Relaxed structures: Cmcm BaPdS2(110) on P63/mmc BN(0001)

2 cells of BaPdS2(110) on 14 of BN(0001), with [1-10] along [5-4-10]; the film is strained by +4.8% and +2.3% in the plane and −2.1% along its normal. The learned potential PET-MAD placed the film on the substrate, for up to three pairs of terminations. DFT then relaxed up to 6 Å on each side of the interface, with the rest of the substrate held and the rest of the film rigid, and the same atoms of each slab alone.

The interface (84 B, 16 Ba, 84 N, 16 Pd and 32 S atoms), relaxed in r2SCAN+rVV10:
232
Lattice="-1.2511 6.5011 0 -11.2603 -2.1671 0 0 0 53.76" pbc="T T F"
N -9.993 -1.444 6.757
B -11.244 -0.722 6.758
B -8.741 -0.722 6.758
B -6.239 -0.722 6.758
N -11.244 0.723 6.757
N -8.742 0.723 6.757
N -6.239 0.723 6.757
N -3.737 0.723 6.757
N -1.235 0.723 6.757
B -9.992 1.445 6.758
B -7.49 1.445 6.758
B -4.988 1.445 6.758
B -2.486 1.445 6.758
N -9.993 2.89 6.757
N -7.49 2.89 6.757
N -4.988 2.89 6.757
N -2.486 2.89 6.757
B -11.244 3.612 6.758
B -8.741 3.612 6.758
B -6.239 3.612 6.758
B -3.737 3.612 6.758
B -1.234 3.612 6.758
N -8.742 5.057 6.757
N -6.239 5.057 6.757
N -3.737 5.057 6.757
N -1.235 5.057 6.757
B -4.988 5.779 6.758
B -2.486 5.779 6.758
B -10.019 -1.454 10.08
N -11.27 -0.732 10.08
N -8.768 -0.731 10.08
N -6.266 -0.732 10.08
B -11.27 0.713 10.08
B -8.768 0.713 10.08
B -6.265 0.713 10.08
B -3.763 0.713 10.08
B -1.261 0.713 10.08
N -10.019 1.436 10.08
N -7.517 1.436 10.08
N -5.014 1.436 10.08
N -2.512 1.436 10.08
B -10.019 2.88 10.08
B -7.516 2.88 10.08
B -5.014 2.88 10.08
B -2.512 2.88 10.08
N -11.27 3.603 10.08
N -8.768 3.603 10.08
N -6.266 3.603 10.08
N -3.763 3.603 10.08
N -1.261 3.603 10.08
B -8.768 5.047 10.08
B -6.265 5.047 10.08
B -3.763 5.047 10.08
B -1.261 5.047 10.08
N -5.014 5.77 10.08
N -2.512 5.77 10.08
N -10.009 -1.445 13.449
N -7.507 -1.445 13.449
B -11.26 -0.722 13.449
B -8.758 -0.722 13.449
B -6.256 -0.722 13.449
B -3.753 -0.722 13.449
N -11.26 0.722 13.449
N -8.758 0.722 13.449
N -6.256 0.722 13.449
N -3.753 0.722 13.449
N -1.251 0.722 13.449
B -10.009 1.445 13.449
B -7.507 1.445 13.449
B -5.005 1.445 13.449
B -2.502 1.445 13.449
N -10.009 2.889 13.449
N -7.507 2.889 13.449
N -5.005 2.889 13.449
N -2.502 2.889 13.449
B -11.26 3.612 13.449
B -8.758 3.612 13.449
B -6.256 3.612 13.449
B -3.753 3.612 13.449
B -1.251 3.612 13.449
N -6.256 5.056 13.449
N -3.753 5.056 13.449
N -1.251 5.056 13.449
B -2.502 5.779 13.449
B -10.009 -1.445 16.685
B -7.507 -1.445 16.685
N -11.26 -0.722 16.685
N -8.758 -0.722 16.685
N -6.256 -0.722 16.685
N -3.753 -0.722 16.685
B -11.26 0.722 16.685
B -8.758 0.722 16.685
B -6.256 0.722 16.685
B -3.753 0.722 16.685
B -1.251 0.722 16.685
N -10.009 1.445 16.685
N -7.507 1.445 16.685
N -5.005 1.445 16.685
N -2.502 1.445 16.685
B -10.009 2.889 16.685
B -7.507 2.889 16.685
B -5.005 2.889 16.685
B -2.502 2.889 16.685
N -11.26 3.612 16.685
N -8.758 3.612 16.685
N -6.256 3.612 16.685
N -3.753 3.612 16.685
N -1.251 3.612 16.685
B -6.256 5.056 16.685
B -3.753 5.056 16.685
B -1.251 5.056 16.685
N -2.502 5.779 16.685
N -10.017 -1.437 20.025
N -7.515 -1.436 20.026
B -11.268 -0.715 20.028
B -8.766 -0.714 20.027
B -6.264 -0.714 20.03
B -3.761 -0.713 20.028
N -11.269 0.731 20.028
N -8.766 0.731 20.029
N -6.263 0.731 20.028
N -3.762 0.732 20.029
N -1.259 0.731 20.025
B -10.017 1.453 20.029
B -7.515 1.453 20.029
B -5.012 1.454 20.031
B -2.51 1.452 20.029
N -10.017 2.898 20.029
N -7.515 2.898 20.034
N -5.013 2.899 20.033
N -2.51 2.897 20.031
B -11.268 3.62 20.027
B -8.766 3.621 20.029
B -6.264 3.621 20.03
B -3.761 3.62 20.031
B -1.259 3.62 20.027
N -6.263 5.066 20.028
N -3.762 5.065 20.028
N -1.259 5.064 20.028
B -2.51 5.788 20.028
B -10.046 -1.424 23.344
B -7.542 -1.422 23.34
N -11.295 -0.703 23.296
N -8.794 -0.705 23.349
N -6.292 -0.706 23.271
B -11.291 0.733 23.349
B -1.286 0.741 23.35
N -2.54 5.795 23.325
N -3.791 -0.706 23.364
B -8.797 0.735 23.377
B -6.29 0.732 23.358
B -3.789 0.738 23.377
N -10.046 1.462 23.364
N -7.543 1.463 23.389
N -5.043 1.462 23.377
N -2.539 1.462 23.353
B -10.048 2.907 23.363
B -7.548 2.906 23.352
B -5.038 2.903 23.386
B -2.544 2.899 23.372
N -11.297 3.629 23.353
N -8.795 3.629 23.363
N -6.294 3.628 23.407
N -3.789 3.629 23.383
N -1.288 3.629 23.418
B -6.295 5.081 23.357
B -3.791 5.077 23.361
B -1.29 5.082 23.352
S -6.32 -0.462 26.454
S -0.701 0.623 26.463
Ba -6.905 2.609 26.659
Ba -1.284 3.691 26.696
S -9.491 0.852 27.418
S -3.867 1.936 27.422
Pd -10.562 -1.145 28.282
Pd -7.761 -0.612 28.279
Pd -4.932 -0.066 28.281
Pd -2.136 0.471 28.287
S -7.272 4.474 29.092
S -1.643 5.568 29.106
S -9.168 -0.834 30.207
S -3.547 0.249 30.213
Ba -9.782 2.36 30.302
Ba -4.163 3.442 30.303
Ba -6.269 -0.754 31.925
Ba -0.639 0.33 31.925
S -6.896 2.493 32.01
S -1.266 3.576 32.01
S -10.03 3.634 33.131
S -4.4 4.717 33.131
Pd -11.111 1.651 33.898
Pd -8.296 2.204 33.905
Pd -5.481 2.735 33.898
Pd -2.666 3.287 33.905
S -6.565 0.759 34.671
S -0.935 1.842 34.671
S -9.701 1.903 35.793
S -4.071 2.987 35.793
Ba -9.075 -1.354 35.878
Ba -3.445 -0.271 35.878
Ba -6.801 2.008 37.527
Ba -1.17 3.091 37.527
S -7.428 5.255 37.612
S -1.798 6.338 37.612
S -9.31 -0.106 38.733
S -3.68 0.978 38.733
Pd -11.643 4.413 39.501
Pd -8.827 4.966 39.508
Pd -6.013 5.497 39.501
Pd -3.197 6.049 39.508
S -7.097 3.521 40.274
S -1.467 4.604 40.274
S -10.233 4.665 41.395
S -4.602 5.749 41.395
Ba -9.607 1.408 41.48
Ba -3.977 2.491 41.48
Ba -7.339 4.809 43.098
Ba -1.709 5.893 43.098
S -6.701 1.499 43.19
S -1.071 2.583 43.19
S -9.853 2.716 44.308
S -4.223 3.799 44.308
Pd -10.941 0.746 45.13
Pd -8.113 1.294 45.132
Pd -5.311 1.83 45.13
Pd -2.483 2.377 45.132
S -6.375 -0.185 45.968
S -0.745 0.898 45.968
Ba -10.218 4.589 46.718
Ba -4.587 5.672 46.718
S -9.554 1.149 46.985
S -3.923 2.233 46.985

The strained slab of Cmcm BaPdS2(110) alone (16 Ba, 16 Pd and 32 S atoms), relaxed in r2SCAN+rVV10:
64
Lattice="-1.2511 6.5011 0 -11.2603 -2.1671 0 0 0 33.6" pbc="T T F"
S -6.33 -0.465 6.532
S -0.7 0.618 6.532
Ba -6.92 2.595 6.804
Ba -1.29 3.678 6.804
S -9.504 0.855 7.533
S -3.874 1.939 7.532
Pd -10.569 -1.155 8.367
Pd -7.768 -0.615 8.368
Pd -4.939 -0.07 8.367
Pd -2.138 0.469 8.368
S -7.28 4.478 9.195
S -1.652 5.561 9.195
S -9.178 -0.842 10.297
S -3.548 0.244 10.297
Ba -9.795 2.36 10.403
Ba -4.165 3.447 10.401
Ba -6.278 -0.743 12.022
Ba -0.648 0.341 12.022
S -6.906 2.504 12.107
S -1.275 3.587 12.107
S -10.039 3.645 13.228
S -4.409 4.728 13.228
Pd -11.121 1.663 13.995
Pd -8.305 2.215 14.002
Pd -5.49 2.746 13.995
Pd -2.675 3.299 14.002
S -6.574 0.77 14.768
S -0.944 1.853 14.768
S -9.71 1.915 15.89
S -4.08 2.998 15.89
Ba -9.085 -1.343 15.975
Ba -3.454 -0.259 15.975
Ba -6.81 2.019 17.625
Ba -1.18 3.103 17.625
S -7.437 5.266 17.71
S -1.807 6.349 17.71
S -9.319 -0.094 18.83
S -3.689 0.989 18.83
Pd -11.652 4.425 19.598
Pd -8.836 4.977 19.605
Pd -6.022 5.508 19.598
Pd -3.206 6.06 19.605
S -7.106 3.532 20.371
S -1.476 4.615 20.371
S -10.242 4.677 21.492
S -4.612 5.76 21.492
Ba -9.616 1.419 21.577
Ba -3.986 2.502 21.577
Ba -7.348 4.82 23.195
Ba -1.718 5.904 23.195
S -6.71 1.51 23.287
S -1.08 2.594 23.287
S -9.862 2.727 24.405
S -4.232 3.81 24.405
Pd -10.95 0.758 25.227
Pd -8.123 1.305 25.23
Pd -5.32 1.841 25.227
Pd -2.492 2.388 25.23
S -6.384 -0.174 26.065
S -0.754 0.91 26.065
Ba -10.227 4.6 26.816
Ba -4.597 5.684 26.816
S -9.563 1.16 27.082
S -3.933 2.244 27.082
